Relaxed structures from a DFT study of these cases:
- W on Ga's site with added F near the interface of amorphous Al2O3 on amorphous InGaZnO4
- W on Ga's site near the interface of amorphous Al2O3 on amorphous InGaZnO4

They can include metastable forms and reference structures, such as a clean host or a free molecule. Learned potentials proposed many of the starting structures, and made any amorphous part.

A periodic cell (Al52FGa19In20O158WZn20), relaxed in r2SCAN:
271
Lattice="11 0 0 0 11 0 0 0 25.6374" pbc="T T T"
O 7.587 9.494 0.19
O 0.298 9.931 0.212
Ga 8.304 3.782 0.303
In 2.574 3.954 0.496
O 5.694 7.185 0.61
Zn 7.045 0.282 0.745
Zn 3.591 0.547 0.707
In 9.424 9.109 1.022
O 5.862 3.249 1.149
Ga 5.693 5.303 1.054
O 8.969 5.36 1.071
In 3.582 7.526 1.077
O 1.404 7.737 1.127
In 10.957 6.16 1.184
O 3.841 5.394 1.304
O 9.096 2.686 1.578
Zn 10.995 2.912 1.643
O 3.328 9.84 1.625
O 0.412 0.987 1.727
O 3.114 2.212 1.657
Zn 1.452 9.658 1.84
O 0.951 4.487 2.156
O 5.806 0.32 2.344
O 8.739 10.686 2.346
O 9.63 7.585 2.506
Ga 5.744 2.153 2.553
O 6.382 5.572 2.826
Zn 8.431 5.86 2.933
Ga 10.315 0.337 3.041
O 4.267 7.711 3.08
Ga 2.825 2.049 3.45
Zn 8.831 2.928 3.475
O 0.347 9.764 3.464
In 4.212 9.896 3.536
O 0.993 6.724 3.685
O 7.126 2.161 3.787
O 4.569 2.734 3.887
Zn 4.945 4.75 3.929
Ga 1.284 4.884 3.972
Ga 10.698 8.014 3.964
In 7.322 10.96 4.066
O 9.4 4.591 4.205
Zn 2.824 7.13 4.238
O 2.901 0.423 4.274
O 1.577 3.021 4.324
In 6.015 7.35 4.261
O 10.058 1.514 4.428
O 5.988 9.418 4.46
O 3.163 5.207 4.556
O 7.931 6.903 4.908
Zn 1.52 10.22 5.027
O 2.872 8.849 5.093
O 8.749 10.066 5.331
Ga 5.753 2.502 5.452
O 6.172 4.316 5.483
Zn 0.128 2.949 5.638
O 10.648 8.168 5.775
O 6.607 0.962 5.902
O 0.831 4.922 5.915
In 8.308 5.005 5.914
O 5.01 6.852 6.076
In 9.691 0.568 6.38
In 2.791 4.134 6.412
In 8.616 8.26 6.481
O 4.192 2.446 6.594
Zn 0.242 6.547 6.741
O 0.713 10.786 6.699
Zn 2.803 0.976 6.916
In 3.796 8.286 6.901
O 9.741 2.661 7.014
O 1.542 2.532 7.149
O 4.105 10.425 7.213
Zn 5.684 5.422 7.257
O 9.35 6.35 7.345
O 1.683 7.693 7.603
O 6.992 8.86 7.649
In 6.328 10.87 7.598
O 7.428 4.442 7.75
Ga 0.71 9.3 7.819
O 8.429 0.449 8.086
O 4.019 4.591 8.102
In 8.069 2.579 8.47
Ga 4.434 2.72 8.545
O 6.078 1.883 8.662
In 0.216 3.082 8.703
O 10.081 9.056 8.714
Zn 8.494 5.599 8.972
O 4.135 8.34 9.034
O 3.321 1.207 9.097
Ga 3.823 10.246 9.094
O 5.967 6.174 9.156
O 1.895 9.847 9.23
In 6.319 8.213 9.506
O 9.431 3.891 9.618
Zn 2.117 7.692 9.573
O 5.644 10.405 9.71
O 10.858 1.314 9.822
Zn 1.597 0.628 9.937
In 9.359 10.877 9.903
O 1.642 3.843 10.039
Ga 4.573 5.33 10.001
O 8.282 7.11 10.284
Ga 9.966 7.944 10.292
O 4.54 3.478 10.359
O 0.439 6.897 10.412
Zn 6.158 1.149 10.558
O 8.073 1.477 10.582
O 3.103 6.369 10.642
Ga 2.932 3.03 11.156
O 9.872 9.453 11.397
In 9.243 2.871 11.532
In 1.153 5.277 11.555
O 2.332 1.321 11.7
Ga 4.106 7.564 11.717
O 3.063 9.254 11.655
O 5.375 6.003 11.828
Zn 7.371 6.133 11.793
O 5.734 8.635 11.843
Zn 3.866 10.98 12.106
O 5.176 1.361 12.213
O 0.058 3.303 12.347
O 8.201 4.514 12.374
O 2.761 4.198 12.566
O 10.171 0.8 12.839
Ga 0.905 1.472 12.894
Ga 10.559 9.866 13.086
Zn 4.293 5.072 13.219
O 7.743 7.703 13.267
O 3.455 7.318 13.433
O 0.598 8.249 13.423
Ga 2.342 8.941 13.357
O 0.351 5.532 13.518
W 6.327 8.673 13.599
Ga 5.902 2.057 13.706
F 4.589 9.986 13.701
O 7.742 2.17 13.801
O 1.386 10.671 13.769
O 5.834 3.922 14.05
Al 7.89 4.005 14.017
Al 0.121 3.898 14.134
O 6.931 10.234 14.227
O 1.057 2.408 14.408
Al 0.518 6.893 14.567
O 9.547 9.963 14.6
In 9.293 1.083 14.878
O 9.482 3.648 14.862
O 7.497 5.472 15.036
O 5.622 7.798 15.069
O 2.85 9.059 15.193
O 4.176 5.657 15.322
Al 3.594 7.417 15.331
O 5.367 1.385 15.388
Al 5.807 5.089 15.509
O 1.944 6.599 15.545
O 10.121 7.159 15.589
Al 1.784 10.383 15.584
Al 6.314 10.941 15.806
O 3.111 3.315 15.879
O 0.697 4.204 16.033
Al 9.785 8.909 15.966
Al 1.433 2.431 16.148
Al 2.466 4.962 16.069
Al 8.536 6.463 16.15
O 2.239 0.877 16.316
O 8.14 8.253 16.345
O 7.92 0.323 16.365
O 0.382 9.632 16.422
O 10.569 1.833 16.543
Al 4.567 2.587 16.492
Al 9.842 3.527 16.718
O 5.756 3.908 16.827
O 5.536 9.703 16.774
Al 6.49 8.135 16.958
O 8.98 5.091 17.207
O 8.112 2.797 17.301
O 6.767 6.317 17.313
O 3.968 7.615 17.266
Al 7.299 4.323 17.642
O 2.524 5.184 17.832
O 2.723 10.093 17.801
Al 7.931 1.166 17.908
Al 4.193 9.268 17.858
O 4.27 1.768 17.98
O 1.583 2.536 18.076
Al 0.972 9.536 18.125
Al 2.607 0.931 18.213
Al 2.762 6.832 18.359
O 10.372 3.488 18.526
O 1.379 7.876 18.526
O 6.486 0.488 18.668
Al 10.912 1.765 18.691
Al 1.195 4.268 18.686
O 6.733 8.435 18.716
O 10.232 9.071 18.693
O 0.876 0.187 18.854
O 9.346 0.826 18.87
O 0.157 5.705 18.947
Al 9.493 5.008 19.242
Al 7.233 6.736 19.156
O 8.969 6.79 19.322
Al 10.717 7.401 19.307
O 7.49 4.703 19.352
Al 5.095 1.429 19.543
O 4.573 9.294 19.639
Al 9.506 10.289 19.73
Al 6.391 9.91 19.822
O 3.309 0.814 19.981
O 3.486 6.709 19.962
O 5.96 6.339 20.331
O 1.937 4.212 20.36
O 0.489 1.913 20.475
O 5.993 2.749 20.458
O 8.001 10.131 20.53
Al 1.008 0.193 20.759
Al 6.164 4.578 20.796
Al 4.882 7.72 20.759
O 2.027 9.699 20.841
O 5.583 0.288 20.91
O 9.789 4.673 20.97
O 0.107 7.442 21.035
Al 3.739 10.352 21.014
Al 2.982 5.454 21.088
O 10.452 10.415 21.152
Al 1.343 2.985 21.509
O 6.243 8.72 21.462
O 4.408 4.54 21.636
Al 6.617 1.615 21.84
Al 0.08 5.756 21.845
Al 1.649 8.156 21.793
O 3.648 8.31 21.988
O 1.867 6.287 22.167
Al 7.607 9.587 22.168
O 8.274 2.324 22.254
O 7.195 4.842 22.295
Al 8.867 4.177 22.405
O 2.729 2.446 22.52
O 1.054 0.457 22.566
O 0.505 4.001 22.65
O 3.887 10.91 22.796
Al 4.173 3.357 22.933
Al 10.632 10.25 22.919
O 7.005 0.083 23.019
O 9.084 9.072 23.015
O 5.628 2.373 23.133
O 9.8 5.925 23.107
Al 2.514 0.857 23.343
O 0.782 8.85 23.284
O 5.031 6.453 23.505
Al 4.164 7.929 23.625
Al 6.58 5.77 23.689
Al 9.296 7.452 23.776
Al 5.375 10.834 23.779
Al 8.73 1.732 23.883
O 10.025 0.549 24.197
O 9.338 3.542 24.187
O 7.585 7.17 24.175
O 5.383 9.121 24.242
Al 0.117 3.968 24.338
O 4.082 3.486 24.689
O 2.849 8.054 24.755
O 2.183 0.56 25
Al 5.733 2.637 25.026
Al 1.063 8.395 25.019
O 6.705 4.62 25.067
O 7.523 1.963 25.178
O 1.006 5.189 25.211
O 10.287 7.668 25.229
Al 6.579 8.231 25.198
O 5.223 0.819 25.25
O 0.616 2.606 25.338
Al 0.473 0.77 25.511

A periodic cell (Al52FGa19In20O158WZn20, charge +1, net moment 1 μB), relaxed in r2SCAN:
271
Lattice="11 0 0 0 11 0 0 0 25.6374" pbc="T T T"
O 7.565 9.487 0.2
O 0.28 9.925 0.224
Ga 8.301 3.761 0.305
In 2.566 3.94 0.51
O 5.682 7.185 0.642
Zn 7.015 0.274 0.736
Zn 3.58 0.536 0.709
In 9.404 9.1 1.015
Ga 5.686 5.297 1.058
O 8.96 5.339 1.078
In 3.567 7.505 1.099
O 1.389 7.729 1.148
O 5.843 3.244 1.158
In 10.942 6.147 1.172
O 3.833 5.377 1.333
O 9.093 2.669 1.592
Zn 10.99 2.905 1.65
O 0.411 0.978 1.74
O 3.111 2.187 1.689
O 3.295 9.877 1.702
Zn 1.424 9.649 1.842
O 0.937 4.484 2.165
O 5.794 0.309 2.366
O 8.722 10.672 2.352
O 9.606 7.569 2.501
Ga 5.72 2.144 2.553
O 6.369 5.572 2.839
Zn 8.413 5.843 2.927
Ga 10.293 0.336 3.033
O 4.252 7.71 3.099
Ga 2.819 2.034 3.477
Zn 8.821 2.928 3.479
O 0.312 9.75 3.461
In 4.177 9.891 3.594
O 0.979 6.706 3.712
O 7.108 2.17 3.788
O 4.562 2.723 3.905
Zn 4.929 4.742 3.925
Ga 1.262 4.867 3.984
Ga 10.67 7.988 3.952
In 7.306 10.945 4.051
O 9.386 4.59 4.213
Zn 2.813 7.104 4.244
O 1.546 3.003 4.31
In 6.006 7.349 4.264
O 10.034 1.498 4.434
O 2.886 0.461 4.454
O 5.96 9.42 4.499
O 3.147 5.18 4.566
O 7.916 6.905 4.921
Zn 1.439 10.144 5.035
O 2.84 8.833 5.099
O 8.72 10.04 5.329
Ga 5.803 2.509 5.439
O 6.18 4.33 5.484
Zn 0.149 2.895 5.653
O 10.637 8.147 5.761
O 6.666 0.971 5.904
O 0.828 4.89 5.943
In 8.303 5.01 5.919
O 4.979 6.837 6.064
In 9.653 0.55 6.37
In 2.793 4.113 6.422
In 8.622 8.245 6.489
Zn 2.905 0.949 6.606
O 4.243 2.442 6.586
Zn 0.247 6.535 6.733
O 0.64 10.752 6.679
In 3.773 8.261 6.906
O 9.763 2.635 7.024
O 1.594 2.463 7.129
O 4.127 10.412 7.158
Zn 5.675 5.406 7.253
O 9.357 6.338 7.347
O 1.669 7.694 7.599
O 7.001 8.827 7.648
In 6.363 10.842 7.567
O 7.443 4.427 7.755
Ga 0.695 9.303 7.823
O 8.445 0.42 8.098
O 4.011 4.567 8.093
In 8.098 2.565 8.48
Ga 4.447 2.683 8.537
O 6.111 1.873 8.631
In 0.239 3.043 8.686
O 10.065 9.037 8.707
Zn 8.522 5.568 8.976
O 4.119 8.35 9.03
Ga 3.84 10.259 9.027
O 5.917 6.183 9.113
O 3.413 1.164 9.175
O 1.899 9.846 9.2
In 6.306 8.2 9.505
O 9.455 3.866 9.628
Zn 2.072 7.724 9.589
O 5.689 10.375 9.638
O 10.902 1.264 9.751
Zn 1.649 0.65 9.891
In 9.402 10.865 9.912
O 1.673 3.8 10.011
Ga 4.553 5.315 9.997
O 4.555 3.464 10.331
O 0.393 6.846 10.35
O 8.245 7.092 10.265
Ga 9.936 7.911 10.274
Zn 6.21 1.114 10.495
O 8.119 1.462 10.558
O 3.05 6.377 10.64
Ga 2.969 3.025 11.166
O 9.854 9.409 11.386
In 1.132 5.226 11.498
In 9.194 2.87 11.594
Ga 4.104 7.564 11.632
O 3.028 9.216 11.629
O 2.35 1.321 11.695
O 5.325 5.955 11.746
Zn 7.311 6.089 11.771
O 5.696 8.669 11.758
Zn 3.907 10.988 11.921
O 5.247 1.314 12.123
O 0.047 3.297 12.318
O 8.205 4.539 12.397
O 2.812 4.239 12.539
O 10.236 0.752 12.785
Ga 0.939 1.473 12.904
Ga 10.61 9.851 13.052
Zn 4.456 4.891 13.264
O 7.439 7.541 13.289
O 0.766 8.291 13.319
O 0.324 5.547 13.426
Ga 2.468 9.163 13.4
O 4.133 7.63 13.535
Ga 5.969 1.982 13.635
W 6.027 8.506 13.617
O 7.834 2.116 13.719
F 4.381 10.195 13.663
O 5.914 3.803 13.916
O 1.418 10.717 13.851
Al 7.779 4.025 14.038
Al 0.074 3.931 14.11
O 6.712 10.014 14.307
O 1.03 2.451 14.386
Al 0.579 6.926 14.423
O 9.542 9.922 14.537
In 9.316 1.05 14.853
O 9.433 3.726 14.854
O 7.457 5.519 15.074
O 2.862 9.04 15.229
O 4.191 5.647 15.319
O 5.408 1.417 15.358
O 2.008 6.592 15.354
O 10.192 7.181 15.449
Al 3.647 7.425 15.414
O 5.706 7.661 15.372
Al 1.83 10.384 15.689
O 3.107 3.335 15.843
Al 6.268 10.938 15.807
Al 5.845 5.622 15.897
Al 9.822 8.906 15.923
O 0.681 4.243 15.992
Al 2.474 4.978 16.014
Al 8.669 6.441 16.035
Al 1.432 2.471 16.12
O 7.907 0.285 16.323
O 2.241 0.928 16.315
Al 4.627 2.694 16.423
O 8.257 8.184 16.418
O 0.371 9.647 16.439
O 10.555 1.851 16.496
Al 9.826 3.541 16.69
O 5.774 4.035 16.801
O 5.527 9.724 16.835
Al 6.593 8.219 16.997
O 8.955 5.122 17.199
O 8.109 2.782 17.271
O 3.881 7.614 17.303
O 6.646 6.365 17.402
Al 7.312 4.29 17.655
O 2.701 10.111 17.736
O 2.475 5.222 17.783
Al 7.943 1.146 17.866
O 4.309 1.849 17.921
Al 4.165 9.261 17.875
O 1.567 2.569 18.059
Al 2.633 0.992 18.172
Al 0.942 9.559 18.155
Al 2.71 6.835 18.399
O 10.354 3.505 18.505
O 1.354 7.905 18.558
O 6.502 0.508 18.662
Al 10.914 1.784 18.695
Al 1.179 4.292 18.672
O 10.221 9.091 18.734
O 9.353 0.83 18.848
O 6.788 8.481 18.755
O 0.889 0.212 18.859
O 0.142 5.727 18.953
Al 7.224 6.754 19.187
Al 9.485 5.021 19.262
Al 10.694 7.423 19.341
O 7.494 4.709 19.357
O 8.957 6.796 19.369
Al 5.117 1.472 19.494
O 4.562 9.301 19.646
Al 9.483 10.313 19.748
Al 6.389 9.939 19.836
O 3.344 0.853 19.91
O 3.471 6.708 19.976
O 1.931 4.228 20.351
O 5.954 6.357 20.36
O 0.481 1.928 20.476
O 5.992 2.77 20.459
O 7.986 10.188 20.566
Al 0.988 0.206 20.766
Al 6.157 4.591 20.807
Al 4.862 7.736 20.778
O 5.567 0.317 20.895
O 2.051 9.74 20.857
O 9.796 4.668 20.981
Al 3.756 10.428 20.984
Al 2.973 5.459 21.108
O 0.112 7.455 21.061
O 10.445 10.42 21.162
Al 1.34 3.001 21.505
O 6.223 8.747 21.477
O 4.402 4.552 21.655
Al 6.604 1.629 21.838
Al 1.663 8.169 21.807
Al 0.079 5.762 21.863
O 3.624 8.27 22.016
O 1.856 6.282 22.191
Al 7.595 9.601 22.186
O 8.265 2.327 22.262
O 7.193 4.845 22.306
Al 8.865 4.176 22.411
O 2.725 2.445 22.512
O 1.034 0.474 22.576
O 0.505 4 22.66
O 3.882 10.922 22.786
Al 4.162 3.36 22.941
Al 10.625 10.253 22.928
O 6.987 0.093 23.033
O 9.074 9.074 23.027
O 5.621 2.383 23.141
O 9.789 5.92 23.117
Al 2.502 0.858 23.344
O 0.786 8.864 23.298
O 5.024 6.442 23.568
Al 4.149 7.914 23.649
Al 6.578 5.762 23.703
Al 9.283 7.449 23.778
Al 5.359 10.829 23.782
Al 8.715 1.723 23.886
O 10.014 0.545 24.213
O 9.337 3.532 24.2
O 7.577 7.165 24.193
Al 0.117 3.956 24.345
O 5.362 9.119 24.256
O 4.064 3.472 24.703
O 2.842 8.06 24.791
O 2.176 0.544 25.003
Al 5.723 2.637 25.029
Al 1.054 8.393 25.028
O 6.698 4.611 25.082
O 7.513 1.961 25.189
O 1.003 5.179 25.22
O 10.28 7.662 25.233
Al 6.557 8.221 25.207
O 5.213 0.812 25.261
O 0.624 2.599 25.353
Al 0.465 0.763 25.515

A periodic cell (Al52FGa19In20O158WZn20, charge +2), relaxed in r2SCAN:
271
Lattice="11 0 0 0 11 0 0 0 25.6374" pbc="T T T"
O 7.559 9.478 0.221
O 0.275 9.918 0.232
Ga 8.306 3.751 0.302
In 2.572 3.939 0.51
Zn 6.987 0.262 0.722
Zn 3.571 0.539 0.7
O 5.685 7.184 0.655
In 9.402 9.095 1.02
Ga 5.691 5.297 1.058
O 8.965 5.329 1.085
In 3.571 7.499 1.096
O 5.848 3.241 1.168
In 10.943 6.141 1.162
O 1.393 7.722 1.155
O 3.838 5.37 1.355
O 9.095 2.664 1.603
Zn 10.994 2.906 1.641
O 0.414 0.977 1.743
O 3.109 2.186 1.697
O 3.294 9.887 1.711
Zn 1.425 9.647 1.838
O 0.932 4.487 2.183
O 5.798 0.305 2.387
O 8.73 10.654 2.386
O 9.611 7.561 2.512
Ga 5.732 2.142 2.56
O 6.376 5.581 2.849
Zn 8.419 5.837 2.923
Ga 10.301 0.338 3.037
O 4.261 7.72 3.103
Ga 2.829 2.038 3.483
Zn 8.828 2.929 3.483
O 0.324 9.751 3.471
In 4.19 9.903 3.587
O 0.993 6.713 3.743
O 7.116 2.167 3.803
O 4.574 2.725 3.913
Zn 4.934 4.742 3.916
Ga 1.282 4.875 3.992
Ga 10.678 7.992 3.956
In 7.313 10.945 4.067
O 9.375 4.592 4.231
Zn 2.825 7.119 4.248
O 1.577 3.017 4.341
In 6.009 7.355 4.267
O 10.052 1.5 4.446
O 2.895 0.469 4.469
O 5.959 9.428 4.523
O 3.164 5.194 4.583
O 7.911 6.923 4.947
Zn 1.447 10.155 5.038
O 2.854 8.85 5.106
Ga 5.818 2.515 5.444
O 8.718 10.05 5.361
O 6.183 4.339 5.49
Zn 0.162 2.904 5.664
O 10.633 8.153 5.766
O 6.694 0.99 5.936
In 8.296 5.029 5.927
O 0.843 4.895 5.963
O 5 6.858 6.085
In 9.662 0.56 6.378
In 2.809 4.112 6.425
In 8.629 8.253 6.507
Zn 2.925 0.959 6.616
O 4.261 2.447 6.595
Zn 0.257 6.548 6.728
O 0.644 10.753 6.686
In 3.796 8.298 6.9
O 9.786 2.632 7.043
O 1.609 2.467 7.146
O 4.149 10.441 7.184
Zn 5.676 5.412 7.264
O 9.364 6.345 7.356
O 1.68 7.709 7.601
In 6.376 10.863 7.599
O 7.028 8.85 7.687
O 7.451 4.429 7.758
Ga 0.713 9.314 7.84
O 8.464 0.434 8.112
O 4.027 4.572 8.094
In 8.1 2.571 8.494
Ga 4.458 2.697 8.547
O 6.117 1.881 8.668
In 0.256 3.046 8.703
O 10.088 9.054 8.728
Zn 8.522 5.577 8.988
O 4.145 8.369 9.002
O 5.956 6.175 9.144
Ga 3.861 10.277 9.062
O 3.427 1.182 9.198
O 1.922 9.858 9.203
In 6.294 8.199 9.515
O 9.461 3.861 9.624
Zn 2.126 7.724 9.583
O 5.712 10.385 9.673
O 10.915 1.275 9.779
Zn 1.664 0.643 9.917
In 9.407 10.886 9.921
O 1.668 3.835 10.018
Ga 4.588 5.328 10.035
O 4.566 3.479 10.345
O 8.277 7.109 10.265
Ga 9.963 7.934 10.303
O 0.436 6.891 10.394
Zn 6.169 1.14 10.558
O 8.098 1.462 10.573
O 3.11 6.388 10.613
Ga 2.964 3.03 11.155
O 9.836 9.45 11.39
In 1.165 5.267 11.547
In 9.218 2.853 11.591
O 3.067 9.265 11.628
O 2.336 1.339 11.702
Ga 4.099 7.55 11.734
O 5.368 5.988 11.823
Zn 7.365 6.152 11.818
O 5.745 8.601 11.77
Zn 3.843 0.005 12.108
O 5.187 1.363 12.196
O 0.057 3.319 12.324
O 8.192 4.527 12.352
O 2.8 4.225 12.534
O 10.173 0.807 12.792
Ga 0.906 1.48 12.89
Ga 10.554 9.879 13.083
O 7.769 7.739 13.202
Zn 4.337 5.04 13.29
Ga 2.333 8.956 13.332
O 3.416 7.319 13.419
O 0.588 8.262 13.38
O 0.351 5.542 13.491
W 6.345 8.695 13.549
F 4.614 9.961 13.632
Ga 5.917 2.084 13.689
O 7.768 2.18 13.72
O 1.382 10.685 13.75
Al 7.848 4.039 14.008
Al 0.104 3.916 14.129
O 5.875 3.936 14.078
O 6.937 10.248 14.198
O 1.05 2.431 14.389
Al 0.522 6.908 14.536
O 9.551 9.983 14.595
O 9.457 3.66 14.846
In 9.285 1.101 14.871
O 7.515 5.543 14.979
O 5.639 7.813 14.99
O 2.863 9.084 15.155
O 4.198 5.686 15.323
Al 3.577 7.433 15.319
O 5.372 1.396 15.355
O 1.939 6.609 15.521
O 10.138 7.178 15.567
Al 1.799 10.399 15.581
Al 5.862 5.263 15.655
Al 6.306 10.95 15.784
O 3.109 3.34 15.854
O 0.681 4.219 16.014
Al 9.798 8.927 15.968
Al 1.43 2.448 16.132
Al 2.459 4.979 16.062
Al 8.565 6.473 16.11
O 7.914 0.315 16.345
O 2.248 0.902 16.291
O 8.161 8.255 16.345
O 0.396 9.644 16.406
O 10.568 1.84 16.514
Al 4.578 2.619 16.459
Al 9.842 3.531 16.705
O 5.538 9.698 16.748
O 5.778 3.92 16.823
Al 6.517 8.167 16.959
O 8.935 5.087 17.185
O 6.669 6.333 17.219
O 3.943 7.631 17.244
O 8.127 2.76 17.299
Al 7.309 4.253 17.662
O 2.513 5.196 17.822
Al 4.192 9.275 17.846
O 2.727 10.111 17.767
Al 7.936 1.133 17.902
O 4.285 1.789 17.948
O 1.575 2.547 18.061
Al 0.974 9.549 18.112
Al 2.616 0.952 18.19
Al 2.753 6.843 18.352
O 10.363 3.495 18.515
O 1.377 7.893 18.526
O 6.483 0.474 18.661
Al 10.912 1.768 18.693
Al 1.192 4.277 18.681
O 6.725 8.423 18.714
O 10.225 9.076 18.665
O 0.885 0.193 18.85
O 9.353 0.814 18.863
O 0.148 5.714 18.932
Al 9.492 5.02 19.236
Al 7.211 6.721 19.153
O 7.465 4.728 19.339
O 8.953 6.794 19.289
Al 10.711 7.412 19.294
Al 5.1 1.445 19.52
O 4.565 9.302 19.634
Al 9.501 10.277 19.725
Al 6.384 9.909 19.826
O 3.323 0.841 19.951
O 3.473 6.71 19.955
O 5.947 6.347 20.344
O 1.927 4.214 20.358
O 0.482 1.91 20.473
O 5.989 2.762 20.456
O 7.996 10.122 20.529
Al 0.996 0.19 20.758
Al 6.141 4.587 20.811
Al 4.859 7.729 20.758
O 5.578 0.303 20.905
O 2.045 9.717 20.855
O 9.771 4.686 20.963
O 0.098 7.45 21.026
Al 3.747 10.398 20.993
Al 2.968 5.46 21.087
O 10.451 10.393 21.146
Al 1.333 2.986 21.507
O 6.219 8.734 21.469
O 4.394 4.552 21.657
Al 6.604 1.626 21.839
Al 0.065 5.762 21.839
Al 1.65 8.156 21.79
O 3.628 8.262 22.007
O 1.843 6.278 22.169
Al 7.598 9.588 22.168
O 8.264 2.327 22.262
O 7.186 4.84 22.306
Al 8.865 4.176 22.406
O 2.713 2.445 22.532
O 1.031 0.457 22.571
O 0.475 3.988 22.646
O 3.88 10.911 22.792
Al 4.155 3.359 22.945
Al 10.623 10.24 22.916
O 6.999 0.086 23.027
O 9.071 9.068 23.025
O 5.615 2.376 23.144
O 9.791 5.918 23.113
Al 2.497 0.847 23.341
O 0.776 8.843 23.294
O 5.023 6.438 23.592
Al 4.149 7.914 23.643
Al 6.578 5.757 23.706
Al 9.284 7.445 23.778
Al 5.364 10.826 23.774
Al 8.713 1.714 23.883
O 10.014 0.538 24.212
O 9.332 3.529 24.207
O 7.581 7.157 24.202
Al 0.115 3.95 24.337
O 5.367 9.117 24.256
O 4.069 3.471 24.711
O 2.845 8.062 24.795
O 2.168 0.536 25.003
Al 5.726 2.637 25.031
Al 1.054 8.389 25.025
O 6.699 4.606 25.09
O 7.513 1.955 25.193
O 1.009 5.167 25.221
O 10.277 7.655 25.24
Al 6.556 8.213 25.206
O 5.216 0.805 25.265
O 0.621 2.596 25.355
Al 0.457 0.758 25.51
